Relaxed structures: amorphous Mg29Zr29Ti26La16 oxide

A learned potential made each cell by melting and quenching, and DFT then relaxed it at 0 K.

A cell of the glass, with its volume free (La6Mg11O62Ti10Zr11), relaxed in r2SCAN+rVV10:
100
Lattice="10.9125 0 0 0 10.9125 0 0 0 10.9125" pbc="T T T"
Zr 9.403 2.017 0.216
Ti 1.438 3.878 0.189
Ti 7.928 8.52 0.311
O 7.07 2.262 0.37
O 5.47 5.186 0.456
O 6.921 9.97 0.702
Ti 1.032 10.145 0.744
O 2.684 10.725 0.723
O 0.809 5.42 0.869
O 5.058 0.82 1.246
Ti 4.987 6.811 1.203
O 0.942 8.361 1.231
O 2.506 2.83 1.275
O 10.85 2.914 1.453
O 9.074 8.515 1.611
La 4.859 3.167 1.659
O 8.512 5.189 1.684
Ti 6.886 0.795 1.858
O 8.756 1.021 1.866
O 6.601 7.47 1.859
Mg 10.407 4.999 2.22
O 4.47 9.011 2.191
Mg 3.749 10.869 2.381
O 3.762 6.417 2.523
O 0.409 10.654 2.463
Zr 1.351 2.485 3.025
Zr 10.628 8.488 2.955
O 6.364 2.036 3.079
O 5.98 5.05 3.17
Zr 7.781 5.962 3.319
Ti 6.059 8.861 3.312
O 6.864 10.459 3.396
Mg 9.657 0.507 3.52
O 10.072 6.639 3.549
O 2.808 1.028 3.682
O 3.105 3.572 3.73
Mg 3.241 8.019 3.679
O 0.259 4.014 3.8
O 1.422 8.562 4.042
Zr 4.309 5.232 4.288
O 7.428 7.834 4.286
O 9.706 9.656 4.508
Mg 1.493 10.589 4.486
O 0.288 1.428 4.599
O 4.832 8.913 4.668
Mg 6.837 1.03 4.808
O 8.349 4.683 4.868
O 8.695 1.591 4.954
Ti 3.737 2.3 5.128
Zr 9.854 3.348 5.246
O 2.931 6.502 5.177
O 4.969 0.973 5.394
O 4.932 3.668 5.533
O 5.344 6.309 5.645
La 0.671 6.629 5.724
Zr 8.308 8.815 5.899
O 2.662 10.015 5.959
Mg 10.158 0.765 6.321
O 6.84 10.265 6.296
Zr 4.554 10.173 6.414
O 2.641 2.381 6.487
O 0.062 4.597 6.504
La 6.672 4.853 6.775
Ti 3.912 6.934 6.896
O 9.958 7.915 6.851
O 9.763 2.51 7.18
O 7.44 7.507 7.289
O 9.072 10.338 7.323
O 4.743 8.409 7.447
O 2.213 7.445 7.606
O 0.69 0.19 7.671
Mg 2.02 9.509 7.783
O 8.611 5.197 7.928
O 6.346 1.442 8.022
Ti 7.42 10.868 8.127
O 4.758 5.909 8.153
Zr 10.218 4.069 8.411
O 3.662 10.688 8.364
Zr 9.073 7.075 8.521
La 2.46 1.741 8.605
Mg 6.01 7.601 8.753
O 10.798 6.065 9.024
O 6.556 9.602 9.03
O 6.503 4.143 9.137
Zr 10.307 10.399 9.074
O 8.599 0.766 9.475
Ti 6.325 2.443 9.57
O 0.651 2.978 9.621
Mg 4.573 4.698 9.644
O 1.134 9.352 9.66
O 9.26 8.773 9.802
O 4.552 2.583 9.913
O 9.038 3.73 10.146
O 2.684 4.748 10.071
O 7.49 6.939 10.086
La 1.675 7.015 10.194
La 4.688 10.047 10.502
O 4.441 7.649 10.559
O 10.842 0.515 10.746
Mg 7.593 5.008 10.796

A cell of the glass, with its volume free (La6Mg11O62Ti10Zr11), relaxed in r2SCAN+rVV10:
100
Lattice="10.8016 0 0 0 10.8016 0 0 0 10.8016" pbc="T T T"
Mg 4.567 0.588 0.132
Zr 8.174 6.141 0.171
O 10.047 5.107 0.394
O 2.825 1.244 0.663
O 5.465 4.638 0.734
O 3.876 6.807 0.984
O 5.648 2.007 1.112
O 3.862 9.689 1.1
O 0.55 0.445 1.181
O 6.762 7.062 1.286
O 9.551 7.437 1.289
O 1.458 8.593 1.316
Ti 7.444 0.55 1.383
O 8.447 9.808 1.556
O 1.404 5.367 1.67
Zr 2.199 10.392 2.131
O 8.343 5.241 2.221
Ti 10.23 5.633 2.319
O 8.578 1.567 2.445
La 1.405 2.796 2.371
La 5.695 8.615 2.437
Mg 6.37 5.433 2.462
Zr 3.189 5.802 2.688
O 6.206 0.188 2.809
O 3.53 3.858 2.871
Ti 9.212 8.397 2.885
Zr 4.968 2.31 2.977
Mg 8.455 3.433 3.042
O 10.416 4.022 3.14
O 3.229 1.196 3.187
O 6.402 3.693 3.37
O 4.99 6.404 3.526
O 10.418 9.623 3.485
O 10.303 6.991 3.659
Mg 9.621 0.591 3.867
O 7.718 8.4 3.932
O 2.694 9.537 3.901
O 0.576 1.442 4.239
O 2.449 6.257 4.488
Mg 3.871 0.174 4.742
Mg 6.763 0.137 4.751
O 5.458 1.627 4.903
O 8.429 2.938 4.958
La 1.023 8.476 5.054
O 5.273 9.628 5.199
Mg 6.538 3.197 5.26
Mg 4.391 5.986 5.413
O 8.59 10.683 5.48
Ti 1.218 1.676 5.895
O 10.252 5.139 5.948
Mg 1.45 5.216 5.858
Mg 8.129 8.564 5.85
O 1.911 3.342 5.956
O 5.484 4.449 6.232
O 3.015 1.01 6.259
Ti 9.411 3.589 6.272
O 5.407 7.11 6.681
O 0.822 10.629 6.717
Ti 5.121 8.92 6.843
O 10.407 2.129 6.907
O 1.051 6.939 6.907
O 9.814 8.656 6.945
O 8.046 6.836 6.971
O 3.051 8.611 6.968
O 3.163 5.521 7.081
O 6.855 9.337 7.364
Zr 9.561 10.756 7.403
O 8.196 4.184 7.509
Zr 6.582 5.538 7.593
Zr 9.997 6.524 7.622
La 3.77 3.198 7.692
O 8.045 1.306 7.861
Ti 2.66 7.001 7.947
Zr 2.609 10.542 7.856
O 4.668 10.319 8.157
O 0.026 4.828 8.611
Mg 7.73 8.124 8.647
O 2.388 1.591 8.742
Zr 6.718 0.212 8.948
O 5.451 4.385 8.98
O 8.545 9.866 9.136
O 4.031 7.367 9.228
O 10.602 0.674 9.306
O 5.342 1.845 9.32
La 9.418 2.838 9.431
O 6.602 6.598 9.412
O 9.25 7.157 9.447
O 1.483 7.062 9.563
O 1.985 9.899 9.695
O 3.114 4.816 9.881
Ti 4.713 5.712 10.228
Ti 1.369 1.238 10.3
O 7.726 4.191 10.318
Zr 1.076 5.116 10.307
O 7.674 1.623 10.517
Ti 6.216 3.119 10.458
O 0.829 2.976 10.675
La 10.253 9.343 10.713
Zr 2.87 8.294 10.754
O 6.24 10.31 10.796

A cell of the glass, with its volume free (La6Mg11O62Ti10Zr11), relaxed in r2SCAN+rVV10:
100
Lattice="10.8358 0 0 0 10.8358 0 0 0 10.8358" pbc="T T T"
O 10.192 1.009 0.526
La 10.802 3.221 0.49
Zr 5.209 10.172 0.571
O 5.657 5.033 0.701
O 6.649 8.538 0.747
O 3.021 6.243 1.017
O 8.664 6.332 1.105
Mg 2.934 1.998 1.242
O 8.368 3.333 1.188
O 3.939 8.601 1.171
O 9.12 9.428 1.161
O 6.902 0.342 1.322
O 0.427 7.555 1.404
O 3.524 3.771 1.532
O 4.04 0.571 1.662
O 1.125 10.357 1.797
Zr 2.088 8.526 1.95
Ti 10.172 6.403 2.14
O 0.36 4.812 2.182
Ti 7.647 9.548 2.182
Mg 10.035 0.17 2.311
La 5.49 7.144 2.325
Mg 5.29 4 2.516
O 1.513 2.08 2.654
Zr 2.415 5.084 2.691
O 5.694 9.643 2.852
Mg 5.372 0.718 3.029
O 6.962 4.973 3.198
O 9.659 1.968 3.314
Zr 8.025 3.152 3.303
O 6.074 2.453 3.417
O 2.442 7.025 3.415
O 7.477 8.125 3.531
O 8.347 10.627 3.533
Ti 1.81 0.415 3.551
O 2.653 9.524 3.727
O 4.106 4.841 3.859
O 10.068 6.713 3.925
Mg 0.313 3.001 4.176
O 0.211 10.826 4.199
O 1.597 4.487 4.645
O 9.248 4.204 4.686
O 5.077 7.718 4.67
La 7.981 6.257 4.812
O 2.709 1.335 4.923
Zr 6.215 9.387 4.895
O 5.158 0.268 4.976
Zr 9.271 0.569 5.162
Zr 3.006 7.94 5.186
Mg 0.365 5.877 5.348
O 7.826 2.192 5.407
Mg 5.869 2.039 5.455
Zr 3.431 4.442 5.825
O 10.574 2.113 5.991
O 1.28 7.456 6.033
O 7.767 10.24 6.031
Ti 3.327 0.466 6.413
O 3.794 6.28 6.389
O 4.962 3.38 6.57
O 2.978 9.526 6.555
Zr 8.911 3.458 6.687
O 8.31 7.632 6.797
O 10.155 10.222 6.787
O 10.35 4.996 6.983
O 5.748 8.906 6.986
O 7.71 5.065 7.068
O 4.859 0.852 7.464
O 2.23 4.144 7.495
Ti 8.611 9.329 7.477
O 2.022 1.055 7.561
Ti 10.809 1.31 7.781
La 5.705 6.673 7.805
O 8.958 1.739 7.911
La 1.025 8.795 8.013
Zr 9.227 6.302 8.313
Ti 5.622 10.171 8.375
Mg 5.424 2.52 8.568
Ti 0.907 4.768 8.565
O 0.576 6.557 8.659
O 0.344 2.801 8.755
O 7.485 10.027 8.794
Mg 2.4 2.536 8.922
O 9.502 8.302 8.915
O 0.019 10.793 9.106
O 4.147 6.185 9.42
O 7.022 3.273 9.493
O 7.489 6.502 9.477
O 4.703 9.083 9.483
O 4.059 3.283 9.666
O 9.571 4.756 9.665
O 5.672 0.669 9.831
La 8.014 1.183 10.23
O 1.789 4.417 10.165
Mg 3.403 7.756 10.313
O 1.845 9.142 10.347
O 1.92 1.429 10.545
Ti 3.819 4.812 10.641
Zr 7.572 4.758 10.729
Mg 8.385 8.028 10.703
Ti 0.901 10.797 10.737

A cell of the glass, with its volume free (La6Mg11O62Ti10Zr11), relaxed in r2SCAN+rVV10:
100
Lattice="10.8109 0 0 0 10.8109 0 0 0 10.8109" pbc="T T T"
Zr 1.599 0.178 0.07
O 4.084 8.412 0.053
O 6.67 2.9 0.309
O 8.855 5.183 0.266
O 8.328 0.597 0.573
O 3.079 5.593 0.572
O 3.757 2.964 0.707
Mg 9.979 1.725 1.047
Mg 4.543 1.324 1.138
O 1.18 1.991 1.113
O 5.726 5.62 1.222
O 0.453 4.64 1.402
La 7.747 6.789 1.366
O 9.236 8.55 1.385
O 3.032 0.2 1.471
Zr 2.268 3.745 1.724
O 2.485 7.727 1.897
O 0.225 10.725 1.853
Mg 3.68 9.332 2.078
Zr 4.285 6.556 2.221
La 7.211 3.231 2.531
O 9.409 2.776 2.56
O 5.589 1.01 2.682
La 7.629 10.145 2.694
La 0.305 8.469 2.814
O 5.3 8.455 2.759
Ti 1.542 0.819 2.924
O 3.293 4.983 3.118
Mg 10.143 4.564 3.161
O 8.244 5.308 3.251
O 2.323 2.484 3.376
O 2.381 9.97 3.605
O 0.51 6.113 3.812
O 7.751 1.256 3.98
O 5.392 6.237 4.037
O 9.126 8.905 4.182
Mg 9.592 1.836 4.324
O 0.501 0.903 4.413
Zr 5.509 1.16 4.642
Mg 7.192 5.779 4.797
Mg 5.563 8.213 4.79
O 5.533 3.284 4.852
O 10.535 3.534 4.937
Zr 4.111 4.797 4.97
O 6.198 10.086 5.205
Mg 1.457 2.445 5.289
O 1.047 8.315 5.302
Ti 2.575 9.619 5.438
O 3.715 0.673 5.522
Ti 0.946 6.473 5.468
O 2.823 6.277 5.813
O 7.209 7.433 5.896
O 3.912 8.481 5.903
O 2.825 3.65 5.989
Zr 9.161 8.425 6.137
O 7.728 4.539 6.238
O 9.916 6.439 6.161
O 6.509 1.543 6.471
Zr 9.692 4.288 6.637
O 5.246 5.496 6.62
O 8.489 10.16 6.751
O 1.951 10.399 6.91
Ti 6.782 10.656 7.008
O 0.899 5.107 7.053
Zr 6.195 3.46 7.204
O 9.798 2.374 7.346
Ti 3.738 6.992 7.359
Zr 3.463 0.96 7.613
O 1.665 2.155 7.556
Ti 6.815 6.592 7.66
Ti 2.241 4.072 7.778
O 5.051 10.38 7.839
O 10.475 8.565 7.878
O 4.355 2.855 8.075
Mg 10.299 6.647 8.284
O 8.26 7.38 8.327
O 5.393 7.615 8.253
Mg 1.304 9.433 8.418
O 3.303 5.454 8.483
O 2.627 7.909 8.454
O 9.589 4.834 8.595
O 7.214 2.49 8.692
O 6.655 5.014 8.719
Ti 0.039 2.211 8.766
O 7.303 10.571 8.94
O 2.851 0.112 9.336
O 1.21 3.712 9.405
O 0.052 0.493 9.453
Mg 8.099 3.971 9.69
Zr 5.446 9.335 9.699
La 9.141 9.35 9.877
O 0.493 6.407 9.998
Ti 7.083 1.275 10.169
O 9.77 2.855 10.23
La 4.798 4.444 10.179
Ti 10.576 4.741 10.492
O 1.086 9.035 10.534
O 5.526 0.388 10.629
Zr 2.293 7.33 10.553
O 6.958 8.532 10.668

A cell of the glass, with its volume free (La6Mg11O62Ti10Zr11), relaxed in r2SCAN+rVV10:
100
Lattice="10.8464 0 0 0 10.8464 0 0 0 10.8464" pbc="T T T"
O 7.098 3.526 0.113
O 9.53 3.694 0.082
Ti 5.436 2.943 0.689
Zr 0.196 6.857 0.699
O 3.977 7.009 0.739
Ti 8.393 4.855 0.848
O 1.491 5.296 0.799
Mg 0.451 3.577 0.976
O 4.259 4.218 1.054
Zr 5.798 7.683 1.245
La 0.521 10.802 1.239
O 6.81 5.876 1.335
O 7.745 8.814 1.264
O 8.678 1.158 1.415
O 5.199 9.662 1.456
Zr 7.001 10.72 1.619
O 2.55 9.795 1.662
O 5.547 1.456 1.831
Mg 3.182 5.623 2.003
Mg 3.886 0.312 2.113
O 2.391 1.669 2.055
O 9.61 5.929 2.064
O 0.166 8.327 2.137
O 8.056 4.051 2.621
O 10.747 3.459 2.941
Ti 6.648 5.383 3.249
Mg 1.911 8.738 3.158
O 2.551 4.283 3.349
O 5.774 7.114 3.285
La 8.985 8.169 3.333
O 2.518 6.901 3.494
O 7.944 10.465 3.513
O 0.279 0.713 3.64
La 8.968 1.854 3.652
Zr 1.725 2.395 3.717
Ti 9.644 4.834 3.65
O 5.802 4.314 4.342
O 0.071 5.933 4.348
O 8.039 6.115 4.256
Ti 1.825 5.527 4.477
O 5.484 9.947 4.757
O 2.005 9.842 4.87
O 3.125 1.759 4.999
O 10.514 8.728 5.013
Mg 5.569 7.976 5.055
O 8.991 4.039 5.224
O 7.449 1.673 5.555
Zr 7.253 10.445 5.593
Zr 0.345 0.019 5.749
O 10.282 1.862 5.722
O 1.474 3.851 5.704
O 7.816 8.372 5.688
Mg 5.89 2.913 5.756
Mg 1.574 8.203 5.89
O 3.753 8.094 5.953
O 1.959 6.328 6.237
Zr 7.865 5.582 6.34
La 3.829 10.492 6.31
O 9.204 10.459 6.474
O 5.774 6.574 6.634
Ti 9.527 8.571 6.647
O 9.725 6.635 6.666
Zr 2.85 2.8 6.83
Mg 0.386 5.144 6.866
Ti 3.822 6.491 6.88
Zr 8.893 2.618 6.999
O 6.98 3.923 7.011
O 1.68 1.001 7.147
O 4.768 1.904 7.086
O 3.728 4.635 7.243
O 0.569 9.231 7.242
O 6.343 10.378 7.356
O 9.464 4.454 7.736
O 7.673 6.211 8.324
O 10.168 1.724 8.458
O 7.633 2.047 8.649
O 3.867 7.095 8.574
O 9.322 8.279 8.599
Ti 9.659 6.281 8.707
Ti 5.977 6.789 8.708
Zr 5.753 0.778 8.803
O 2.146 2.994 8.808
O 0.541 5.884 8.801
O 4.16 10.509 8.861
Mg 6.57 3.739 8.96
Ti 1.063 1.496 9.064
Mg 0.089 9.415 9.128
O 5.511 5.291 9.485
O 1.532 10.723 9.731
O 4.987 2.508 9.834
La 3.189 4.939 9.77
O 6.259 8.069 9.972
Mg 8.082 9.143 10.056
Zr 8.944 1.585 10.249
O 9.643 10.469 10.241
La 3.24 9.014 10.334
O 7.038 0.153 10.364
O 1.011 8.186 10.363
O 9.251 6.378 10.554
O 0.368 1.912 10.806

A cell of the glass, with its volume free (La6Mg11O60Ti9Zr11), relaxed in r2SCAN+rVV10:
97
Lattice="10.5651 0 0 0 10.5651 0 0 0 10.5651" pbc="T T T"
O 9.601 3.121 0.169
O 1.042 4.777 0.337
O 6.098 4.932 0.274
O 6.906 2.464 0.434
Zr 8.192 4.433 0.42
O 3.508 4.398 0.628
La 7.627 0.155 0.685
Mg 5.544 6.828 0.726
O 8.991 8.677 0.893
Ti 1.906 3.166 1.057
Zr 2.247 6.153 1.087
O 1.197 10.09 1.225
Zr 5.228 3.3 1.476
O 9.329 5.808 1.636
O 5.866 9.642 1.727
O 3.489 2.099 1.79
La 3.37 10.147 2.025
O 4.282 7.647 2.251
O 0.787 2.541 2.362
O 6.821 6.913 2.352
Zr 8.822 7.487 2.529
O 8.922 0.697 2.609
Mg 0.414 0.65 2.721
O 7.822 4.032 2.669
O 2.309 4.472 2.725
O 1.419 6.939 2.698
O 6.159 1.956 2.892
O 5.27 4.782 2.908
Ti 5.836 8.492 3.114
O 10.186 8.793 3.434
La 0.043 4.662 3.474
Zr 8.071 2.164 3.66
Mg 2.543 2.512 3.747
Ti 6.907 5.304 3.721
O 2.184 0.515 3.756
O 7.644 8.914 3.861
La 3.529 6.088 3.969
O 4.877 9.816 4.157
O 8.466 6.245 4.337
Mg 5.389 1.093 4.46
Mg 1.05 7.805 4.457
Ti 9.273 9.888 4.572
O 10.213 0.859 4.731
O 5.589 7.328 4.908
O 4.217 2.566 4.975
O 9.087 3.39 5.012
O 2.896 8.184 4.965
O 7.301 0.951 5.083
O 1.373 3.213 5.24
O 1.145 5.923 5.231
O 6.389 4.587 5.393
Mg 1.588 0.212 5.64
Mg 7.221 8.154 5.72
O 0.435 9.151 5.744
Ti 4.221 8.998 5.82
O 3.811 5.179 6.04
Mg 10.376 2.272 6.091
Ti 4.831 3.541 6.34
O 8.644 9.429 6.314
O 3.356 10.408 6.515
Zr 1.777 4.626 6.62
Mg 5.387 6.308 6.704
O 6.035 9.521 6.787
La 8.373 4.729 6.925
Zr 7.405 0.507 7.06
O 5.99 2.202 7.163
O 7.276 6.907 7.278
Ti 10.237 8.622 7.338
O 1.022 1.328 7.416
O 8.967 1.692 7.442
O 10.197 6.879 7.484
O 4.24 7.789 7.468
O 3.324 3.352 7.606
O 0.069 4.051 7.798
O 5.568 4.765 7.986
O 2.278 5.753 8.391
La 3.01 1.104 8.519
O 1.093 9.152 8.483
Mg 5.443 9.177 8.682
O 8.959 8.885 8.792
O 7.848 3.577 8.907
Zr 2.757 7.882 8.874
O 6.593 0.571 9.037
Ti 7.93 7.385 8.953
Zr 10.257 2.187 9.066
Ti 6.383 2.521 9.113
Zr 4.006 4.706 9.207
Mg 0.298 5.696 9.209
O 8.815 5.918 9.575
O 3.709 9.536 9.601
O 4.668 2.73 9.759
O 6.48 7.95 9.849
O 9.769 0.471 10.006
O 1.604 2.234 10.031
O 3.836 6.704 10.209
O 1.183 7.387 10.322
Zr 0.069 9.254 10.431
